Relaxed structures: Fddd RuAl2(101) on R-3c Al2O3(0001)

1 cell of RuAl2(101) on 2 of Al2O3(0001), with [10-1] along [1-210]; the film is strained by +3.3% and −4.6% in the plane and +1.0% along its normal. The learned potential PET-MAD placed the film on the substrate, for up to three pairs of terminations. DFT then relaxed up to 6 Å on each side of the interface, with the rest of the substrate held and the rest of the film rigid, and the same atoms of each slab alone.

The interface (76 Al, 48 O and 22 Ru atoms), relaxed in r2SCAN+rVV10:
146
Lattice="4.7491 0 0 0 8.2256 0 0 0 53.76" pbc="T T F"
Al 0.001 2.742 7.272
Al 2.375 6.855 7.272
O 3.249 0.062 7.465
O 0.804 1.268 7.465
O 3.071 2.781 7.464
O 0.875 4.175 7.465
O 3.178 5.381 7.465
O 0.697 6.894 7.464
Al 2.375 1.37 8.348
Al 0 5.483 8.348
Al 0 0 8.611
Al 2.375 4.112 8.611
O 1.637 0.089 9.612
O 3.853 1.371 9.613
O 1.634 2.649 9.611
O 4.012 4.202 9.612
O 1.478 5.484 9.613
O 4.009 6.762 9.611
Al 0 2.741 10.486
Al 2.375 6.854 10.486
Al 2.374 1.371 10.943
Al 0 5.484 10.943
O 0.727 1.482 11.789
O 3.295 2.742 11.789
O 0.727 4.001 11.789
O 3.102 5.595 11.789
O 0.92 6.855 11.789
O 3.102 8.114 11.789
Al 0 0 12.627
Al 2.375 4.113 12.627
Al 0 2.742 13.11
Al 2.375 6.855 13.11
O 1.454 0 13.947
O 4.022 1.26 13.947
O 1.647 2.853 13.947
O 3.829 4.113 13.947
O 1.647 5.372 13.947
O 4.022 6.966 13.947
Al 2.375 1.371 14.786
Al 0 5.484 14.786
Al 0 0 15.268
Al 2.375 4.113 15.268
O 3.102 0.111 16.106
O 0.92 1.371 16.106
O 3.102 2.631 16.106
O 0.727 4.224 16.106
O 3.295 5.484 16.106
O 0.727 6.743 16.106
Al 0 2.742 16.944
Al 2.375 6.855 16.944
Al 2.375 1.371 17.427
Al 0 5.484 17.427
O 4.022 1.482 18.265
O 1.454 2.742 18.265
O 4.022 4.001 18.265
O 1.647 5.595 18.265
O 3.829 6.855 18.265
O 1.647 8.114 18.265
Al 0 0.007 19.11
Al 2.376 4.106 19.09
Al 0.002 2.72 19.598
Al 2.379 6.878 19.58
O 0.762 1.266 20.439
O 0.923 4.119 20.408
O 3.092 5.395 20.427
O 0.723 6.949 20.415
O 3.107 2.845 20.455
O 3.301 8.22 20.459
Al 4.748 5.478 21.228
Al 2.393 1.371 21.474
Al 0.024 0.008 21.716
Al 2.366 4.111 21.704
O 4.021 4.254 22.503
O 1.608 0.062 22.56
O 3.917 1.324 22.59
O 1.457 5.468 22.593
O 1.677 2.726 22.652
O 4.064 6.75 22.668
Al 4.73 2.738 23.226
Al 2.367 6.884 23.242
Al 4.65 5.426 23.953
Al 2.098 2.993 25.155
Ru 2.1 5.608 25.484
Al 4.337 1.079 25.588
Ru 4.468 3.572 25.596
Al 1.91 8.112 25.584
Al 0.545 5.233 27.438
Al 0.722 2.367 27.534
Al 2.938 4.132 27.549
Al 3.096 6.905 27.459
Ru 3.024 1.522 27.59
Ru 0.654 7.784 27.634
Al 3.991 0.088 29.631
Al 1.62 0.976 29.64
Al 4.052 2.881 29.632
Ru 4.038 5.67 29.62
Al 1.675 6.408 29.606
Ru 1.672 3.623 29.653
Ru 0.324 1.562 31.721
Al 2.697 2.265 31.722
Al 0.323 4.218 31.722
Al 2.698 5.09 31.722
Al 0.324 7.043 31.723
Ru 2.698 7.746 31.724
Al 1.382 0.105 33.814
Al 3.757 0.978 33.813
Al 1.383 2.931 33.814
Ru 3.757 3.633 33.815
Ru 1.383 5.675 33.812
Al 3.756 6.378 33.813
Ru 2.442 1.562 35.904
Al 0.066 2.265 35.905
Al 2.441 4.218 35.905
Al 0.067 5.09 35.905
Al 2.442 7.043 35.906
Ru 0.067 7.746 35.907
Al 3.5 0.105 37.997
Al 1.126 0.978 37.997
Al 3.501 2.931 37.997
Ru 1.126 3.633 37.999
Ru 3.501 5.675 37.995
Al 1.125 6.378 37.996
Ru 4.559 1.562 40.087
Al 2.184 2.265 40.088
Al 4.559 4.218 40.088
Al 2.185 5.09 40.088
Al 4.56 7.043 40.089
Ru 2.185 7.746 40.09
Ru 3.228 3.632 42.141
Ru 0.853 5.671 42.14
Al 0.894 0.099 42.195
Al 3.268 0.983 42.193
Al 0.848 2.894 42.188
Al 3.222 6.412 42.188
Ru 1.892 1.537 44.218
Al 1.952 4.175 44.246
Al 4.327 5.126 44.246
Ru 4.266 7.761 44.222
Al 4.241 2.317 44.317
Al 1.867 6.986 44.318
Ru 0.546 3.678 46.182
Ru 2.917 5.617 46.179
Al 0.581 1.174 46.425
Al 2.956 8.126 46.429
Al 2.905 2.964 46.537
Al 0.525 6.343 46.536

The strained slab of Fddd RuAl2(101) alone (44 Al and 22 Ru atoms), relaxed in r2SCAN+rVV10:
66
Lattice="4.7491 0 0 0 8.2256 0 0 0 34.56" pbc="T T F"
Al 2.2 2.98 6.649
Al 4.575 6.372 6.649
Al 4.516 1.215 6.784
Al 2.142 8.137 6.785
Ru 4.56 3.75 6.994
Ru 2.186 5.601 6.994
Ru 3.18 1.567 8.923
Al 0.832 2.366 8.874
Al 3.207 6.986 8.874
Ru 0.805 7.784 8.924
Al 3.128 4.195 8.956
Al 0.753 5.157 8.956
Al 4.169 0.105 10.989
Al 1.794 1.02 10.988
Al 4.2 2.892 11.005
Ru 1.816 3.647 11.022
Ru 4.191 5.704 11.023
Al 1.826 6.459 11.005
Ru 0.478 1.584 13.096
Al 2.851 2.286 13.097
Al 0.477 4.239 13.097
Al 2.853 5.112 13.097
Al 0.479 7.065 13.098
Ru 2.852 7.767 13.099
Al 1.536 0.127 15.189
Al 3.912 0.999 15.189
Al 1.538 2.952 15.19
Ru 3.911 3.654 15.191
Ru 1.537 5.696 15.187
Al 3.91 6.399 15.189
Ru 2.596 1.584 17.279
Al 0.22 2.286 17.28
Al 2.596 4.239 17.28
Al 0.222 5.112 17.28
Al 2.597 7.065 17.281
Ru 0.221 7.767 17.282
Al 3.655 0.127 19.372
Al 1.28 0.999 19.372
Al 3.656 2.952 19.373
Ru 1.28 3.654 19.374
Ru 3.655 5.696 19.371
Al 1.279 6.399 19.372
Ru 4.714 1.584 21.462
Al 2.338 2.286 21.463
Al 4.713 4.239 21.464
Al 2.339 5.112 21.463
Al 4.714 7.065 21.464
Ru 2.339 7.767 21.465
Ru 3.382 3.653 23.516
Ru 1.007 5.693 23.515
Al 1.048 0.12 23.571
Al 3.422 1.005 23.568
Al 1.003 2.915 23.563
Al 3.376 6.433 23.564
Ru 2.046 1.559 25.593
Al 2.107 4.197 25.621
Al 4.481 5.147 25.622
Ru 4.421 7.782 25.597
Al 4.395 2.338 25.692
Al 2.022 7.007 25.693
Ru 0.7 3.699 27.557
Ru 3.071 5.639 27.554
Al 0.735 1.195 27.801
Al 3.11 8.147 27.805
Al 3.059 2.985 27.913
Al 0.68 6.365 27.911
